Relaxed structures: Cmcm BaPd(010) on C2/m Ni3Sn4(100)

6 cells of BaPd(010) on 6 of Ni3Sn4(100), with [102] along [001]; the film is strained by +4.3% and −0.5% in the plane and −2.5% along its normal. The learned potential PET-MAD placed the film on the substrate, for up to three pairs of terminations. DFT then relaxed up to 6 Å on each side of the interface, with the rest of the substrate held and the rest of the film rigid, and the same atoms of each slab alone.

The interface (24 Ba, 36 Ni, 24 Pd and 48 Sn atoms), relaxed in r2SCAN+rVV10:
132
Lattice="0 10.401 0 -12.1219 -5.2005 0 0 0 34.56" pbc="T T F"
Sn -10.103 -1.94 6.538
Sn -6.062 -1.94 6.538
Sn -10.103 3.26 6.538
Sn -6.062 3.26 6.538
Sn -2.022 3.26 6.538
Sn -2.022 8.461 6.538
Ni -8.083 -3.148 7.455
Ni -8.083 2.052 7.455
Ni -4.043 2.052 7.455
Ni -0.002 2.052 7.455
Ni -4.043 7.253 7.455
Ni -0.002 7.253 7.455
Sn -10.102 0.588 8.12
Sn -6.061 0.588 8.12
Sn -2.021 0.588 8.12
Sn -10.102 5.788 8.12
Sn -6.061 5.788 8.12
Sn -2.021 5.788 8.12
Sn -8.082 -1.603 9.335
Sn -4.042 -1.603 9.335
Sn -8.082 3.597 9.335
Sn -4.042 3.597 9.335
Sn -0.001 3.597 9.335
Sn -0.001 8.798 9.335
Ni -8.083 0.982 9.88
Ni -4.043 0.982 9.88
Ni -0.002 0.982 9.88
Ni -8.083 6.182 9.88
Ni -4.043 6.183 9.88
Ni -0.002 6.183 9.88
Ni -10.102 -0.49 10.649
Ni -6.062 -0.49 10.649
Ni -2.021 -0.49 10.649
Ni -10.102 4.711 10.649
Ni -6.062 4.711 10.649
Ni -2.021 4.711 10.649
Sn -10.105 -3.096 11.164
Sn -10.105 2.104 11.164
Sn -6.064 2.104 11.164
Sn -2.023 2.104 11.164
Sn -6.064 7.305 11.164
Sn -2.023 7.305 11.164
Sn -8.08 -0.175 12.333
Sn -4.045 -0.158 12.336
Sn -8.084 5.042 12.336
Sn -4.041 5.045 12.34
Sn -0.005 5.037 12.333
Sn -0.006 10.242 12.337
Ni -10.11 3.645 13.143
Ni -10.111 -1.56 13.154
Ni -6.062 -1.563 13.165
Ni -6.064 3.648 13.158
Ni -2.028 3.647 13.165
Ni -2.034 8.847 13.165
Sn -8.1 -2.917 14
Sn -8.078 2.271 13.975
Sn -4.058 2.279 13.998
Sn -0.006 2.289 14.004
Sn -4.04 7.484 14.02
Sn -0.039 7.477 13.985
Sn -10.113 5.073 15.239
Sn -10.139 -0.16 15.265
Sn -6.059 -0.142 15.272
Sn -2.046 -0.146 15.281
Sn -6.052 5.051 15.285
Sn -2.045 5.063 15.291
Ni -10.127 2.476 15.586
Ni -10.114 -2.673 15.72
Ni -6.069 2.526 15.693
Ni -2.045 2.491 15.652
Ni -6.079 7.687 15.662
Ni -2.044 7.741 15.75
Ni -8.104 0.984 16.228
Ni -4.06 1.017 16.278
Ni -0.007 1.015 16.251
Ni -8.095 6.207 16.256
Ni -4.05 6.22 16.288
Ni -0.032 6.217 16.262
Sn -8.192 3.513 17.047
Sn -7.994 -1.647 17.147
Sn -12.025 3.58 17.086
Sn -4.187 -1.67 17.202
Sn -0.14 3.527 17.171
Sn -3.952 3.557 17.17
Ba -10.215 0.744 18.701
Ba -10.022 -3.982 18.795
Ba -2.031 0.75 18.751
Ba -6.097 1.194 18.77
Ba -6.099 5.891 18.829
Ba -2.038 6.462 18.898
Pd -8.588 3.536 19.63
Pd -11.472 3.587 19.665
Pd -5.005 -1.717 19.804
Pd -7.936 -1.298 19.812
Pd -3.366 3.7 19.804
Pd -0.36 3.273 19.856
Pd -10.225 -1.562 21.369
Pd -4.179 6.229 21.434
Pd -2.171 2.04 21.65
Pd -6.318 0.005 21.669
Pd -0.392 7.801 21.827
Pd -8.338 4.736 21.891
Ba -5.37 3.219 22.101
Ba -11.386 -4.611 22.201
Ba -3.225 -1.078 22.161
Ba -9.309 1.492 22.188
Ba -7.233 -2.885 22.344
Ba -1.24 4.921 22.352
Ba -10.332 -1.56 24.867
Ba -6.291 0.173 24.867
Ba -2.25 1.907 24.867
Ba -8.311 4.507 24.867
Ba -4.271 6.24 24.867
Ba -0.23 7.974 24.867
Pd -11.334 -4.59 25.715
Pd -7.294 -2.857 25.715
Pd -3.253 -1.123 25.715
Pd -9.314 1.477 25.715
Pd -5.273 3.21 25.715
Pd -1.233 4.944 25.715
Pd -8.31 -0.692 27.101
Pd -4.269 1.042 27.101
Pd -0.229 2.775 27.101
Pd -10.33 3.642 27.101
Pd -6.29 5.376 27.101
Pd -2.249 7.109 27.101
Ba -9.319 -3.724 28.108
Ba -5.279 -1.991 28.108
Ba -1.238 -0.257 28.108
Ba -11.339 0.61 28.108
Ba -7.299 2.343 28.108
Ba -3.258 4.077 28.108

The strained slab of Cmcm BaPd(010) alone (24 Ba and 24 Pd atoms), relaxed in r2SCAN+rVV10:
48
Lattice="0 10.401 0 -12.1219 -5.2005 0 0 0 22.4" pbc="T T F"
Ba -8.403 -0.658 6.678
Ba -4.362 1.075 6.68
Ba -0.32 2.807 6.678
Ba -10.424 3.674 6.68
Ba -6.384 5.407 6.678
Ba -2.342 7.143 6.677
Pd -9.416 -3.69 7.664
Pd -5.374 -1.957 7.665
Pd -1.331 -0.23 7.668
Pd -11.434 0.64 7.662
Pd -7.394 2.377 7.667
Pd -3.353 4.107 7.667
Pd -10.424 -1.524 9.073
Pd -6.382 0.21 9.071
Pd -2.34 1.94 9.069
Pd -8.405 4.545 9.072
Pd -4.363 6.276 9.069
Pd -0.321 8.005 9.075
Ba -11.434 -4.558 9.936
Ba -7.394 -2.825 9.934
Ba -3.353 -1.094 9.935
Ba -9.415 1.508 9.935
Ba -5.373 3.242 9.936
Ba -1.333 4.976 9.934
Ba -10.425 -1.525 12.429
Ba -6.384 0.209 12.429
Ba -2.343 1.942 12.429
Ba -8.404 4.542 12.429
Ba -4.364 6.276 12.429
Ba -0.323 8.009 12.429
Pd -11.427 -4.555 13.278
Pd -7.387 -2.821 13.278
Pd -3.346 -1.088 13.278
Pd -9.407 1.513 13.278
Pd -5.366 3.246 13.278
Pd -1.326 4.98 13.278
Pd -8.403 -0.656 14.663
Pd -4.362 1.078 14.663
Pd -0.322 2.811 14.663
Pd -10.423 3.678 14.663
Pd -6.382 5.411 14.663
Pd -2.342 7.145 14.663
Ba -9.412 -3.688 15.67
Ba -5.371 -1.955 15.67
Ba -1.331 -0.221 15.67
Ba -11.432 0.645 15.67
Ba -7.392 2.379 15.67
Ba -3.351 4.112 15.67

The interface (24 Ba, 36 Ni, 24 Pd and 48 Sn atoms), relaxed in r2SCAN+rVV10:
132
Lattice="0 10.401 0 -12.1219 -5.2005 0 0 0 34.56" pbc="T T F"
Sn -8.084 -1.448 6.586
Sn -4.043 -1.448 6.586
Sn -8.084 3.753 6.586
Sn -4.043 3.753 6.586
Sn -0.003 3.752 6.586
Sn -0.003 8.953 6.586
Ni -8.081 1.063 7.37
Ni -4.041 1.063 7.37
Ni 0 1.063 7.37
Ni -8.081 6.263 7.37
Ni -4.041 6.263 7.37
Ni 0 6.263 7.37
Ni -10.104 -0.425 8.042
Ni -6.063 -0.425 8.042
Ni -2.022 -0.425 8.042
Ni -10.104 4.776 8.042
Ni -6.063 4.776 8.042
Ni -2.022 4.776 8.042
Sn -10.104 -2.995 8.338
Sn -10.104 2.205 8.338
Sn -6.063 2.206 8.338
Sn -2.022 2.205 8.338
Sn -6.063 7.406 8.338
Sn -2.022 7.406 8.338
Sn -8.082 -0.211 9.656
Sn -4.041 -0.211 9.656
Sn -8.082 4.99 9.656
Sn -4.041 4.99 9.656
Sn -0.001 4.99 9.656
Sn -0.001 10.19 9.656
Ni -10.101 -1.59 10.49
Ni -6.061 -1.59 10.49
Ni -10.101 3.611 10.49
Ni -6.061 3.611 10.49
Ni -2.02 3.611 10.49
Ni -2.02 8.811 10.49
Sn -8.081 -2.981 11.297
Sn -8.081 2.22 11.297
Sn -4.041 2.22 11.297
Sn 0 2.22 11.297
Sn -4.041 7.42 11.297
Sn 0 7.421 11.297
Sn -6.058 -0.075 12.498
Sn -1.994 -0.091 12.516
Sn -10.085 -0.04 12.479
Sn -10.13 5.141 12.479
Sn -6.089 5.157 12.463
Sn -1.994 5.194 12.463
Ni -10.116 -2.596 12.98
Ni -10.097 2.531 13.019
Ni -6.051 2.549 13.033
Ni -2.015 2.561 12.972
Ni -6.105 7.717 13.016
Ni -1.975 7.76 13.046
Ni -8.061 1.029 13.735
Ni -3.99 1.029 13.716
Ni -0.032 1.075 13.741
Ni -4.066 6.297 13.705
Ni -12.092 1.112 13.784
Ni -8.102 6.251 13.781
Sn -8.089 3.621 14.247
Sn -4.018 3.691 14.172
Sn -4.096 -1.583 14.315
Sn -0.033 3.731 14.319
Sn -8.033 -1.545 14.409
Sn -12.041 3.676 14.439
Sn -10.127 -3.654 15.3
Sn -10.068 1.214 15.5
Sn -2.044 1.428 15.492
Sn -5.862 1.522 15.488
Sn -2.032 6.719 15.506
Sn -6.249 6.327 15.576
Ni -2.018 3.949 15.968
Ni -4.061 5.319 16.015
Ni -4.067 -0.067 16.24
Ni -7.799 0.135 16.212
Ni -12.07 -5.058 16.283
Ni -8.457 4.934 16.285
Sn -6.055 -1.609 17.107
Sn -0.095 5.037 17.152
Sn -8.066 2.511 17.309
Sn -1.984 9.366 17.299
Sn -4.102 3.322 17.412
Sn -10.167 5.93 17.91
Ba -9.16 -1.045 18.835
Ba -11.222 2.931 18.836
Ba -3.215 6.582 18.872
Ba -1.099 2.164 18.96
Ba -6.923 5.216 19.019
Ba -5.194 0.723 19.238
Pd -6.102 -2.266 19.829
Pd -0.116 5.293 19.822
Pd -2.116 -0.791 19.988
Pd -8.149 1.983 19.959
Pd -4.086 3.629 20.109
Pd -10.147 -4.038 20.436
Pd -1.087 7.431 21.401
Pd -11.217 -1.83 21.517
Pd -7.218 -0.207 21.494
Pd -3.044 1.417 21.528
Pd -9.122 4.058 21.5
Pd -5.083 5.885 21.485
Ba -8.058 -3.207 22.341
Ba -4.096 -1.577 22.28
Ba -0.093 0.085 22.312
Ba -10.193 1.059 22.285
Ba -6.187 2.835 22.343
Ba -2.048 4.51 22.316
Ba -11.171 -1.98 24.821
Ba -7.131 -0.246 24.821
Ba -3.09 1.487 24.821
Ba -9.151 4.088 24.821
Ba -5.11 5.821 24.821
Ba -1.07 7.554 24.821
Pd -8.133 -3.276 25.669
Pd -4.093 -1.542 25.669
Pd -0.052 0.191 25.669
Pd -10.154 1.058 25.669
Pd -6.113 2.791 25.669
Pd -2.072 4.525 25.669
Pd -9.149 -1.111 27.055
Pd -5.109 0.623 27.055
Pd -1.068 2.356 27.055
Pd -11.17 3.223 27.055
Pd -7.129 4.957 27.055
Pd -3.089 6.69 27.055
Ba -10.159 -4.143 28.062
Ba -6.118 -2.41 28.062
Ba -2.078 -0.676 28.062
Ba -8.139 1.924 28.062
Ba -4.098 3.657 28.062
Ba -0.057 5.391 28.062

The interface (24 Ba, 36 Ni, 24 Pd and 48 Sn atoms), relaxed in r2SCAN+rVV10:
132
Lattice="0 10.401 0 -12.1219 -5.2005 0 0 0 34.56" pbc="T T F"
Sn -10.104 0.593 6.629
Sn -6.063 0.593 6.629
Sn -2.023 0.593 6.629
Sn -10.104 5.794 6.629
Sn -6.063 5.794 6.629
Sn -2.023 5.794 6.629
Sn -8.085 -1.618 7.564
Sn -4.044 -1.618 7.564
Sn -8.085 3.583 7.564
Sn -4.044 3.583 7.564
Sn -0.004 3.583 7.564
Sn -0.004 8.783 7.564
Ni -8.085 1.033 8.347
Ni -4.044 1.033 8.347
Ni -0.004 1.033 8.347
Ni -8.085 6.234 8.347
Ni -4.044 6.234 8.347
Ni -0.004 6.234 8.347
Ni -10.102 -0.489 9.08
Ni -6.061 -0.489 9.08
Ni -2.021 -0.489 9.08
Ni -10.102 4.712 9.08
Ni -6.061 4.712 9.08
Ni -2.021 4.712 9.08
Sn -10.104 -3.054 9.527
Sn -10.104 2.146 9.527
Sn -6.064 2.146 9.527
Sn -2.023 2.146 9.527
Sn -6.064 7.347 9.527
Sn -2.023 7.347 9.527
Sn -8.082 -0.214 10.696
Sn -4.042 -0.214 10.696
Sn -8.082 4.986 10.696
Sn -4.042 4.986 10.696
Sn -0.001 4.986 10.696
Sn -0.001 10.187 10.696
Ni -10.102 -1.579 11.573
Ni -6.062 -1.579 11.573
Ni -10.102 3.622 11.573
Ni -6.062 3.622 11.573
Ni -2.021 3.622 11.573
Ni -2.021 8.822 11.573
Sn -12.11 -2.975 12.411
Sn -8.082 -2.95 12.382
Sn -12.099 2.246 12.448
Sn -4.043 7.451 12.409
Sn -8.077 2.229 12.458
Sn -4.038 2.231 12.452
Sn -10.113 -0.07 13.584
Sn -6.047 -0.065 13.619
Sn -2.035 -0.065 13.593
Sn -10.131 5.115 13.555
Sn -6.055 5.114 13.55
Sn -1.962 5.149 13.557
Ni -10.073 -2.632 14.138
Ni -6.048 2.542 14.122
Ni -2.01 2.561 14.09
Ni -6.069 7.781 14.075
Ni -2.026 7.8 14.074
Ni -10.088 2.541 14.169
Ni -8.049 6.234 14.691
Ni -4.07 6.239 14.747
Ni -12.084 -4.147 14.809
Ni -12.099 1.069 14.848
Ni -8.118 1.016 14.861
Ni -4.074 1.069 14.934
Sn -8.102 3.717 15.44
Sn -12.091 -1.58 15.496
Sn -8.076 -1.497 15.498
Sn -4.041 -1.525 15.547
Sn -3.994 3.778 15.482
Sn -12.098 3.687 15.572
Sn -2.126 6.628 16.386
Sn -9.824 -3.938 16.475
Sn -1.991 1.286 16.45
Sn -6.131 6.683 16.461
Sn -6.293 1.663 16.622
Sn -10.082 1.328 16.666
Ni -1.991 3.755 17.229
Ni -0.188 5.333 17.277
Ni -11.933 -4.906 17.374
Ni -4.098 2.388 17.539
Ni -8.083 0 17.564
Ni -7.872 -2.453 17.849
Ba -5.224 -0.688 18.798
Ba -8.224 4.194 18.84
Ba -10.655 -1.862 18.948
Ba -4.092 5.515 19.014
Ba -0.321 7.886 19.095
Pd -9.4 1.272 19.355
Pd -1.155 4.632 19.616
Ba -1.989 1.535 19.684
Pd -5.085 2.623 19.842
Pd -11.225 5.433 19.848
Pd -6.946 6.91 19.936
Pd -8.029 -0.986 20.115
Pd -3.026 8.765 20.878
Pd -10.137 3.246 21.348
Pd -6.131 4.745 21.444
Pd -1.978 6.41 21.512
Pd -4.23 0.665 21.641
Pd -12.092 -2.78 21.706
Ba -7.244 1.745 21.927
Ba -11.094 0.228 22.117
Ba -9.115 6.283 22.106
Ba -3.152 3.688 22.409
Ba -5.326 7.894 22.376
Ba -0.828 9.688 22.529
Ba -8.14 -1.151 24.854
Ba -4.099 0.583 24.854
Ba -0.059 2.316 24.854
Ba -10.16 3.183 24.854
Ba -6.12 4.916 24.854
Ba -2.079 6.65 24.854
Pd -11.163 0.153 25.702
Pd -7.122 1.887 25.702
Pd -3.082 3.62 25.702
Pd -9.143 6.22 25.702
Pd -5.102 7.954 25.702
Pd -1.061 9.687 25.702
Pd -10.159 -2.016 27.087
Pd -6.118 -0.282 27.087
Pd -2.077 1.451 27.087
Pd -8.138 4.052 27.087
Pd -4.098 5.785 27.087
Pd -0.057 7.519 27.087
Ba -9.148 1.019 28.095
Ba -5.107 2.753 28.095
Ba -1.067 4.486 28.095
Ba -11.168 5.353 28.095
Ba -7.127 7.086 28.095
Ba -3.087 8.82 28.095
